Relaxed surfaces of Y2W3O12 (Pbcn)

Miller indices refer to the conventional cell with roughly a = 14.5 Å, b = 10.3 Å, c = 10.4 Å. A slab's termination, or an adsorbate's site, needn't be the most stable one. Unless it was free, the lattice is the bulk crystal's, which may come from another functional.

A (123) slab (192 O, 48 W and 32 Y atoms), relaxed in r2SCAN with the first 158 atoms held:
272
Lattice="20.0388 0 0 5.387 25.9936 0 0 0 30.1225" pbc="T T F"
O 14.574 20.436 11.863
O 14.619 5.478 11.968
O 7.019 18.743 12.044
W 16.385 5.339 12.103
O 3.533 11.007 12.118
Y 18.184 16.901 12.117
O 9.869 17.479 12.14
W 21.852 18.247 12.081
O 18.922 22.159 12.088
O 13.156 0.789 12.187
O 19.747 2.471 12.246
O 8.478 11.948 12.161
O 16.425 15.512 12.201
O 20.086 18.117 12.185
Y 12.559 6.265 12.317
W 15.247 24.609 12.286
O 19.504 15.081 12.397
W 11.577 17.905 12.361
O 22.352 19.855 12.639
O 3.263 0.333 12.661
O 13.246 10.974 12.713
O 11.703 19.639 12.715
W 6.952 20.396 12.692
O 1.526 4.654 12.812
Y 2.868 6.45 12.844
O 10.527 7.134 12.814
W 20.467 13.673 12.875
W 15.364 14.298 12.943
O 5.266 20.837 13.004
Y 12.924 21.521 12.974
O 14.266 23.317 13.006
W 8.84 7.576 13.127
O 4.089 8.332 13.103
O 22.585 16.998 13.105
O 7.143 1.645 13.157
O 13.479 8.117 13.179
O 16.327 12.891 13.422
W 20.584 3.362 13.532
W 4.216 10.066 13.458
Y 23.272 21.707 13.502
O 17.288 1.189 13.631
O 15.745 9.854 13.634
O 19.406 12.46 13.618
O 16.084 25.5 13.573
O 16.909 5.812 13.731
W 13.979 9.724 13.737
O 5.923 10.493 13.678
Y 17.647 11.07 13.702
O 7.314 16.024 13.657
O 12.26 16.964 13.7
W 19.446 22.633 13.716
O 8.773 9.228 13.774
O 21.212 22.493 13.851
O 21.257 7.535 13.955
O 18.965 24.312 14.01
O 19.007 9.349 14.118
O 21.691 14.185 14.053
Y 7.957 11.256 14.23
O 7.864 20.491 14.211
O 11.407 22.614 14.195
Y 12.64 0.354 14.342
O 12.453 5.166 14.269
O 8.144 6.444 14.303
O 14.577 14.989 14.378
O 18.12 17.113 14.361
O 1.59 2.261 14.454
O 24.332 23.418 14.519
O 19.379 4.075 14.617
O 7.019 13.291 14.562
O 4.772 15.11 14.721
W 6.618 1.885 14.835
O 11.824 2.381 14.798
O 3.688 5.798 14.841
Y 2.95 0.539 14.87
O 14.674 1.117 14.894
O 4.851 1.756 14.938
O 3.309 10.421 14.941
W 6.537 14.971 14.856
O 13.724 20.639 14.872
O 18.67 21.58 14.915
W 20.052 8.248 15.04
O 9.899 12.103 14.999
O 6.578 25.144 14.954
W 16.381 1.544 15.114
Y 22.751 15.897 15.07
O 9.657 24.713 15.15
O 7.118 3.493 15.393
W 11.757 4.034 15.445
O 13.454 9.965 15.415
O 16.508 3.277 15.469
O 23.437 20.606 15.467
O 11.717 14.286 15.566
Y 13.06 16.082 15.598
O 20.718 16.766 15.568
W 10.619 23.305 15.629
Y 17.728 5.16 15.728
W 5.517 23.931 15.697
O 10.07 4.475 15.758
O 19.071 6.956 15.76
O 7.351 0.636 15.859
O 17.334 11.277 15.911
W 19.032 17.208 15.881
O 23.671 17.749 15.933
O 14.281 17.964 15.857
W 14.407 19.698 16.211
O 6.48 22.523 16.175
Y 8.038 5.345 16.255
O 20.889 9.139 16.326
W 10.737 12.994 16.286
O 7.441 10.821 16.385
O 5.898 19.486 16.387
O 16.115 20.125 16.432
O 9.559 22.092 16.371
O 17.506 25.656 16.411
O 17.064 0.603 16.454
W 4.212 6.271 16.47
O 7.062 15.444 16.484
O 18.965 18.86 16.528
W 4.132 19.356 16.491
Y 7.8 20.702 16.455
O 5.978 6.132 16.604
O 11.41 17.167 16.709
O 3.731 7.951 16.763
O 11.844 23.817 16.807
O 16.211 6.253 16.948
O 9.16 18.981 16.872
O 12.669 4.129 16.965
O 22.645 14.798 17.022
Y 18.148 20.888 16.983
O 2.886 0.751 17.114
Y 2.793 9.986 17.096
O 18.335 16.076 17.057
O 24.769 24.621 17.131
O 11.782 11.893 17.208
O 9.097 7.057 17.272
O 17.21 22.923 17.316
O 9.531 13.707 17.371
O 14.964 24.742 17.475
O 18.529 4.277 17.626
Y 13.142 10.171 17.624
O 4.827 10.749 17.647
W 16.81 11.517 17.588
O 22.015 12.014 17.552
O 13.879 15.43 17.595
W 16.729 24.603 17.61
O 3.436 5.218 17.668
O 11.383 8.782 17.708
O 15.043 11.388 17.692
O 13.5 20.053 17.695
W 10.205 17.88 17.794
O 20.091 21.735 17.753
Y 12.903 25.529 17.824
O 14.462 8.351 17.904
W 6.534 11.176 17.868
O 17.31 13.125 18.147
O 8.203 4.244 18.22
W 21.949 13.666 18.199
O 23.646 19.597 18.168
O 12.318 8.536 7.819
O 11.952 20.906 8.414
O 11.276 3.514 8.615
O 4.326 4.325 8.763
O 22.887 23.814 9.016
O 9.847 8.657 9.248
O 9.43 22.149 9.18
O 13.43 1.443 9.445
O 9.37 5.464 9.427
O 6.306 6.225 9.374
W 11.651 8.852 9.356
O 8.713 12.443 9.386
O 14.973 19.055 9.393
Y 8.232 7.189 9.491
W 10.887 21.131 9.742
O 5.62 23.449 9.714
O 12.166 10.543 9.874
Y 7.753 23.105 9.94
W 10.377 4.038 9.963
O 16.847 21.091 10.032
W 5.273 4.894 10.057
O 8.435 25.111 10.062
O 19.184 24.689 10.168
O 10.275 19.576 10.262
Y 18.044 22.856 10.288
W 24.018 23.998 10.289
O 3.047 1.998 10.392
O 22.363 18.018 10.449
O 9.273 2.713 10.502
O 12.278 7.643 10.497
W 14.054 0.435 10.673
O 5.532 0.61 10.732
O 6.323 3.554 10.656
W 15.78 19.768 10.709
O 24.051 25.737 10.787
O 15.802 0.809 10.9
W 9.03 13.108 10.927
W 3.738 0.534 10.953
Y 7.445 1.619 11.045
O 17.104 6.451 11.005
O 12.508 17.461 10.988
Y 12.663 12.233 11.064
O 10.834 13.254 11.139
O 8.253 14.744 11.053
O 11.789 21.943 11.104
O 16.425 23.92 11.129
O 11.468 4.611 11.262
O 4.188 5.584 11.348
O 14.175 25.742 11.436
O 21.176 13.008 11.46
O 16.852 18.494 11.451
Y 17.736 1.611 11.551
O 7.937 7.495 11.582
O 7.594 21.618 11.568
O 16.952 3.657 11.699
O 14.178 13.702 11.73
O 23.496 22.966 11.652
Y 7.998 16.802 11.752
O 5.464 0.32 18.302
Y 7.926 14.741 18.281
W 15.383 6.882 18.41
O 6.789 12.943 18.353
Y 22.973 25.675 18.352
W 10.363 7.493 18.47
O 9.176 16.579 18.525
O 8.471 1.364 18.614
O 17.555 10.336 18.581
W 3.763 0.615 18.657
O 20.258 14.18 18.692
O 22.142 23.718 18.651
O 18.775 1.563 18.818
Y 18.191 14.892 18.808
O 11.352 6.065 18.935
W 19.015 3.325 19.048
O 11.076 18.77 19.044
O 17.747 20.249 19.045
O 14.305 5.625 19.127
O 7.158 10.193 19.117
Y 12.612 4.226 19.151
W 20.862 22.519 19.162
O 17.25 25.091 19.224
W 8.892 2.976 19.289
W 14.439 15.831 19.256
O 10.682 3.183 19.405
O 20.803 3.735 19.394
Y 2.757 4.072 19.377
O 16.252 15.7 19.406
O 15.853 0.407 19.525
O 3.587 2.242 19.548
O 16.554 7.316 19.582
O 2.91 13.699 19.592
O 8.498 25.314 19.566
O 13.849 17.477 19.678
O 12.926 24.462 19.748
Y 13.306 19.637 19.808
O 13.68 2.414 19.923
O 9.644 8.129 19.89
O 19.531 23.336 20.051
O 21.546 21.345 20.199
O 13.712 14.705 20.326
O 18.083 3.829 20.378
O 13.079 21.655 20.544
O 15.308 19.916 20.572
W 14.614 1.069 20.694
W 17.096 20.206 20.711
O 8.176 3.142 20.842
W 13.671 23.342 20.927
O 15.465 23.545 20.869
Y 17.713 23.946 21.034
O 18.903 25.801 21.397
O 17.518 21.758 21.523
O 17.803 18.884 21.551
O 15.475 1.735 22.008
O 13.133 23.762 22.497

A (113) slab (192 O, 48 W and 32 Y atoms), relaxed in r2SCAN with the first 164 atoms held:
272
Lattice="17.2734 0 0 -0.2759 26.5445 0 0 0 31.4517" pbc="T T F"
O 12.946 0.489 11.95
O 3.473 23.163 11.949
O 13.249 22.151 11.987
O 10.38 2.217 12.14
O 13.008 11.957 12.064
O 15.516 26.463 12.058
O 15.795 20.767 12.154
W 11.943 13.349 12.337
O 11.243 19.778 12.261
O 3.929 9.94 12.426
O 6.213 1.747 12.471
O 14.097 4.952 12.489
O 15.254 16.276 12.465
O 8.541 7.438 12.647
Y 14.331 10.253 12.679
Y 5.548 23.537 12.684
W 2.5 18.101 12.829
W 11.137 18.101 12.829
O 7.547 14.056 12.933
W 14.73 21.945 12.946
O 1.305 8.364 13.031
O 2.148 16.374 13.032
O 10.334 22.866 13.024
O 15.567 23.501 13.076
W 1.786 2.217 13.223
O 5.461 4.675 13.158
O 10.462 12.817 13.161
W 6.574 15.51 13.232
O 12.78 14.541 13.345
O 7.684 23.998 13.282
Y 8.387 12.033 13.416
Y 16.877 25.317 13.421
O 15.733 8.691 13.511
O 6.251 11.283 13.513
O 10.006 25.717 13.464
O 1.142 0.605 13.6
Y 11.544 1.006 13.643
Y 2.761 14.289 13.648
O 4.897 15.039 13.551
O 12.688 17.632 13.553
O 15.641 11.781 13.719
O 3.464 2.324 13.782
W 4.573 10.813 13.832
W 9.361 24.106 13.841
O 0.686 13.505 13.903
O 5.687 21.648 13.907
O 12.854 2.822 13.988
O 0.814 3.456 14.04
O 8.999 9.949 14.032
O 9.842 17.959 14.033
W 13.691 4.378 14.118
O 3.601 12.267 14.131
W 0.011 8.221 14.235
W 8.647 8.221 14.235
Y 5.6 2.786 14.381
Y 14.09 16.069 14.385
O 2.607 18.885 14.417
O 13.167 10.047 14.599
O 7.219 16.383 14.638
O 14.324 21.37 14.576
O 4.935 24.575 14.593
W 16.478 12.973 14.727
O 17.178 6.545 14.803
O 12.626 5.555 14.91
O 0.768 24.105 14.924
O 15.413 14.366 15
O 12.629 26.404 15.006
O 7.675 3.159 15.115
O 15.172 4.171 15.077
O 7.097 8.042 15.078
O 15.475 25.833 15.114
O 9.942 7.471 15.187
O 7.159 19.509 15.192
O 10.222 1.775 15.283
O 4.53 9.77 15.268
O 5.669 0.786 15.389
W 6.093 20.902 15.465
O 0.363 9.3 15.599
O 8.248 12.504 15.617
O 15.352 17.492 15.555
O 9.404 23.828 15.593
Y -0.026 4.545 15.812
O 2.691 14.99 15.775
Y 8.481 17.806 15.807
W 5.287 25.654 15.958
W 13.924 25.654 15.958
W 9.156 2.953 16.074
O 1.697 21.608 16.061
O 4.76 3.874 16.152
O 9.993 4.508 16.204
O 12.729 15.916 16.159
O 13.572 23.926 16.16
O 16.884 12.227 16.286
O 4.612 20.37 16.289
O 2.11 5.006 16.411
W 13.21 9.769 16.351
W 0.725 23.062 16.36
Y 11.303 6.325 16.549
Y 2.537 19.586 16.544
O 6.93 22.094 16.473
O 4.432 6.725 16.592
O 9.884 16.243 16.639
O 0.401 18.836 16.641
O 12.565 8.158 16.728
O 16.32 22.592 16.679
O 6.838 25.184 16.681
Y 5.694 8.558 16.772
O 9.791 19.334 16.848
Y 14.184 21.842 16.776
O 14.888 9.876 16.91
O 0.113 2.656 17.035
W 3.787 5.114 16.969
W 15.997 18.365 16.961
O 12.109 21.058 17.032
O 7.004 10.374 17.116
O 12.237 11.009 17.168
W 7.842 11.93 17.246
O 3.15 17.501 17.161
O 3.993 25.511 17.162
O 15.024 19.819 17.259
W 2.798 15.774 17.363
W 11.434 15.774 17.363
Y 17.024 10.338 17.509
Y 8.24 23.622 17.514
O 14.03 26.437 17.545
O 8.75 2.378 17.704
O 16.635 5.583 17.722
O 7.317 17.599 17.727
O 1.369 23.935 17.766
O 11.328 14.097 17.931
W 10.629 20.526 17.856
O 6.776 13.108 18.038
O 12.467 5.113 18.053
O 7.055 7.412 18.134
O 9.563 21.918 18.129
O 9.901 6.841 18.243
O 1.825 10.712 18.244
O 9.322 11.724 18.205
O 1.247 15.594 18.206
O 1.585 0.517 18.32
O 4.092 15.023 18.315
O 4.372 9.328 18.411
O 15.954 17.322 18.396
O 17.093 8.338 18.518
W 0.519 1.909 18.593
O 3.831 4.836 18.722
O 11.786 16.852 18.727
O 2.398 20.057 18.745
O 9.503 25.044 18.683
Y 11.397 12.097 18.94
O 14.115 22.543 18.904
Y 2.632 25.358 18.935
W 8.35 6.661 19.086
W 16.987 6.661 19.086
O 13.397 2.616 19.19
W 3.306 10.505 19.202
O 7.998 4.934 19.288
O 16.184 11.427 19.28
O 4.143 12.061 19.333
O 6.879 23.469 19.287
O 16.312 1.377 19.417
O 11.035 19.78 19.414
O 13.533 12.559 19.539
W 7.36 17.322 19.48
O 0.582 6.409 7.64
O 7.299 21.828 8.316
O 16.585 9.418 8.451
O 12.708 8.843 8.619
Y -0.105 14.139 8.66
O 1.818 4.129 8.792
O 1.822 14.927 8.797
O 4.404 13.642 8.899
W 0.806 5.604 9.128
O -0.04 12.157 9.117
O 2.465 24.13 9.467
O 4.31 16.408 9.626
O 14.091 26.294 9.593
W 17.128 10.405 9.73
W 3.438 14.817 9.677
O 15.877 15.323 9.723
Y 3.154 2.791 9.842
O 16.475 5.12 9.785
O 13.423 6.35 9.791
W 7.498 21.3 9.929
O 9.482 4.172 10.048
W 12.504 7.879 10.016
O 6.799 19.598 10.041
O 7.424 0.743 10.101
O 4.575 1.228 10.068
O 10.712 7.496 10.18
O 12.342 3.569 10.335
O 1.695 6.706 10.26
O 1.478 9.826 10.258
O 13.582 16.994 10.288
O 16.126 18.21 10.301
O 9.267 21.408 10.344
Y 14.43 4.473 10.419
O 4.47 4.362 10.484
O 1.206 21.744 10.513
Y 5.615 17.913 10.563
O 14.919 2.37 10.688
W 15.195 16.711 10.744
O 11.55 14.001 10.791
Y -0.094 20.079 10.767
O 6.945 5.817 10.894
W 2.014 23.363 10.931
Y 9.187 6.238 10.968
O 15.952 10.321 11.042
O 6.552 22.361 10.98
W 14.495 0.637 11.062
W 6.012 0.651 11.066
W 10.772 3.642 11.162
O 3.122 14.261 11.33
O 1.799 2.506 11.443
Y 2.642 8.366 11.398
O 13.139 8.783 11.426
O 10.721 17.098 11.496
Y 11.104 21.665 11.51
W 5.347 5.467 11.583
O 5.505 25.514 11.618
O 4.407 6.972 11.698
O 6.655 16.568 11.774
O 0.856 24.419 11.77
O 1.223 18.856 11.856
O 4.055 18.346 11.971
O 10.687 5.106 12.184
W 12.35 4.041 19.501
O 16.586 24.092 19.541
Y 14.077 0.528 19.617
O 1.356 3.109 19.628
Y 5.346 13.929 19.673
O 11.952 0.153 19.782
Y 8.56 2.819 19.84
O 10.636 3.541 19.813
O 6.735 15.639 19.791
O 3.989 23.89 19.784
Y -0.065 16.192 19.898
O 3.982 0.468 20.035
O 1.246 6.15 19.955
O 15.976 14.341 19.957
W 15.249 12.683 20.144
O 8.95 17.42 20.081
W 15.012 23.59 20.128
W 10.043 26.009 20.101
O 15.684 6.549 20.183
O 6.422 2.227 20.274
O 0.602 18.264 20.273
O 6.278 18.542 20.297
W 1.433 19.867 20.253
O 0.286 21.126 20.342
O 9.182 0.843 20.404
Y 2.607 4.585 20.475
W 5.546 23.249 20.464
O 14.133 25.179 20.455
O 8.451 7.448 20.616
O 2.915 9.916 20.769
O 12.923 4.86 20.89
W 4.901 1.657 21.048
O 5.347 21.503 20.964
O 1.638 15.752 21.217
O 3.866 3.128 21.391
O 4.322 14.562 21.447
Y 4.763 19.493 21.459
O 10.097 25.024 21.494
O 2.672 19.999 21.567
O 15.204 22.752 21.615
O 15.241 12.291 21.804
O 3.999 17.448 21.921
O 5.919 24.161 21.855
W 3.212 15.835 22.105
O 5.278 0.946 22.549
O 2.946 15.54 23.764
